Relaxed structures: Zn0.5625Cd0.4375S0.3125Se0.6875/Zn0.25Cd0.4375Mg0.3125S0.3125Se0.6875 on InP(001)

Each layer is strained to the substrate's lattice, and an alloy is one quasirandom cell.

Bulk Zn0.5625Cd0.4375S0.3125Se0.6875, strained in its (001) plane (7 Cd, 5 S, 11 Se and 9 Zn atoms), relaxed in r2SCAN+rVV10:
32
Lattice="8.3226 0 0 0 8.3226 0 0 0 11.1796" pbc="T T T"
Cd 8.316 4.244 0.706
Cd 4.159 4.186 0.819
Zn 8.275 8.235 0.79
Cd 4.209 8.298 0.887
S 1.927 8.199 2.083
S 2.044 4.277 2.215
S 6.404 8.314 2.221
Se 6.279 4.152 2.353
Cd 1.967 2.039 3.481
Zn 6.369 1.967 3.531
Zn 2.001 6.276 3.45
Zn 6.292 6.339 3.511
Se 4.151 6.368 4.723
Se 4.272 1.961 4.8
Se 8.309 6.247 4.899
S 8.208 2.068 4.965
Zn 8.275 0.047 6.199
Zn 8.249 4.107 6.193
Cd 4.242 4.192 6.22
Zn 4.233 8.3 6.217
Se 2.084 0.006 7.414
Se 1.96 4.165 7.541
Se 6.263 8.315 7.647
Se 6.378 4.172 7.783
Cd 2.048 2.035 9.058
Zn 6.283 2.042 9.062
Cd 1.97 6.303 9.072
Zn 6.337 6.291 9.092
Se 4.259 6.262 10.398
Se 4.267 2.062 10.458
S 8.196 6.389 10.518
Se 8.224 1.947 10.569

Bulk Zn0.25Cd0.4375Mg0.3125S0.3125Se0.6875, strained in its (001) plane (7 Cd, 5 Mg, 5 S, 11 Se and 4 Zn atoms), relaxed in r2SCAN+rVV10:
32
Lattice="8.3226 0 0 0 8.3226 0 0 0 11.6161" pbc="T T T"
Cd 4.208 4.222 0.568
Cd 8.264 4.173 0.598
Mg 8.212 0.008 0.687
Cd 4.258 8.272 0.653
Se 2.034 0.009 2.039
Se 2.089 4.153 2.11
S 6.287 8.252 2.214
Se 6.218 4.222 2.293
Mg 6.242 1.968 3.621
Cd 2.078 6.27 3.648
Zn 6.244 6.335 3.593
Cd 2.074 2.053 3.682
Se 8.2 6.275 5.084
Se 4.276 6.377 5.087
Se 4.216 1.942 5.193
Se 8.255 2.054 5.21
Cd 4.201 4.194 6.568
Mg 8.281 4.213 6.571
Zn 4.134 8.285 6.645
Mg 0.055 8.271 6.663
S 2.169 8.21 7.965
Se 6.179 8.283 8.024
Se 2.036 4.26 8.071
Se 6.292 4.2 8.156
Zn 2.166 6.329 9.397
Zn 6.18 6.279 9.425
Cd 2.078 1.99 9.465
Mg 6.238 2.042 9.522
Se 0.005 6.339 10.7
S 4.171 6.276 10.675
S 4.215 2.059 10.85
S 8.257 1.993 10.881

A superlattice of the two layers (23 Cd, 7 Mg, 15 S, 33 Se and 18 Zn atoms), relaxed in r2SCAN:
96
Lattice="8.3226 0 0 0 8.3226 0 0 0 34.1936" pbc="T T T"
Cd 0.004 4.207 0.729
Cd 4.171 4.202 0.8
Zn 8.295 8.29 0.821
Cd 4.207 8.302 0.894
S 1.939 8.209 2.105
S 6.405 0.009 2.224
S 2.065 4.283 2.216
Se 6.275 4.151 2.355
Zn 2.006 6.277 3.446
Zn 6.362 1.975 3.538
Cd 1.982 2.054 3.488
Zn 6.3 6.343 3.497
Se 4.16 6.374 4.713
Se 4.276 1.965 4.811
Se 8.312 6.248 4.884
S 8.21 2.072 4.954
Zn 8.272 0.046 6.177
Zn 8.247 4.11 6.175
Cd 4.243 4.202 6.209
Zn 4.232 8.298 6.208
Se 2.078 0.005 7.392
Se 1.954 4.167 7.519
Se 6.263 8.313 7.627
Se 6.38 4.172 7.764
Cd 2.041 2.034 9.026
Zn 6.277 2.04 9.03
Cd 1.963 6.303 9.041
Zn 6.334 6.291 9.065
Se 4.26 2.066 10.417
Se 4.253 6.25 10.361
Se 8.216 1.934 10.533
S 8.192 6.39 10.489
Cd 8.31 4.233 11.828
Zn 8.256 8.233 11.94
Cd 4.151 4.18 11.966
Cd 4.192 8.296 12.004
S 1.923 8.199 13.213
S 2.026 4.26 13.347
S 6.368 8.307 13.352
Se 6.282 4.143 13.478
Cd 1.951 2.028 14.627
Zn 2.001 6.269 14.556
Zn 6.275 6.325 14.626
Zn 6.343 1.961 14.656
Se 4.136 6.295 15.844
Se 4.261 2.028 15.937
Se 8.31 6.308 15.989
S 8.177 1.988 16.083
Cd 4.228 4.196 17.426
Mg 8.193 0.02 17.524
Cd 8.222 4.13 17.466
Cd 4.249 8.285 17.562
Se 1.999 0.019 18.889
Se 2.079 4.13 18.934
S 6.301 8.26 19.08
Se 6.208 4.211 19.175
Zn 6.256 6.337 20.443
Mg 6.245 1.967 20.477
Cd 2.062 2.055 20.533
Cd 2.069 6.253 20.463
Se 8.21 6.265 21.924
Se 4.267 6.377 21.9
Se 4.213 1.939 22.018
Se 8.249 2.051 22.057
Cd 4.203 4.195 23.374
Mg 8.291 4.204 23.398
Mg 0.057 8.266 23.482
Zn 4.133 8.28 23.455
S 2.17 8.207 24.765
Se 6.179 8.279 24.821
Se 2.043 4.259 24.874
Se 6.296 4.203 24.952
Zn 2.171 6.33 26.188
Zn 6.183 6.278 26.217
Cd 2.086 1.987 26.252
Mg 6.236 2.045 26.288
S 4.176 6.269 27.461
Se 0.011 6.353 27.472
S 8.254 1.988 27.638
S 4.227 2.068 27.625
Cd 8.285 4.175 28.947
Cd 4.214 4.22 28.976
Cd 4.273 8.276 29.029
Mg 8.222 0.02 29.063
Se 2.044 0.007 30.395
Se 2.078 4.162 30.494
S 6.3 8.267 30.582
Se 6.266 4.23 30.651
Zn 6.277 6.338 31.941
Cd 2.065 2.042 32.038
Mg 6.268 1.992 31.966
Cd 2.077 6.288 32.023
Se 4.306 6.284 33.398
Se 4.235 2.061 33.487
Se 8.203 6.39 33.469
Se 8.26 1.951 33.567
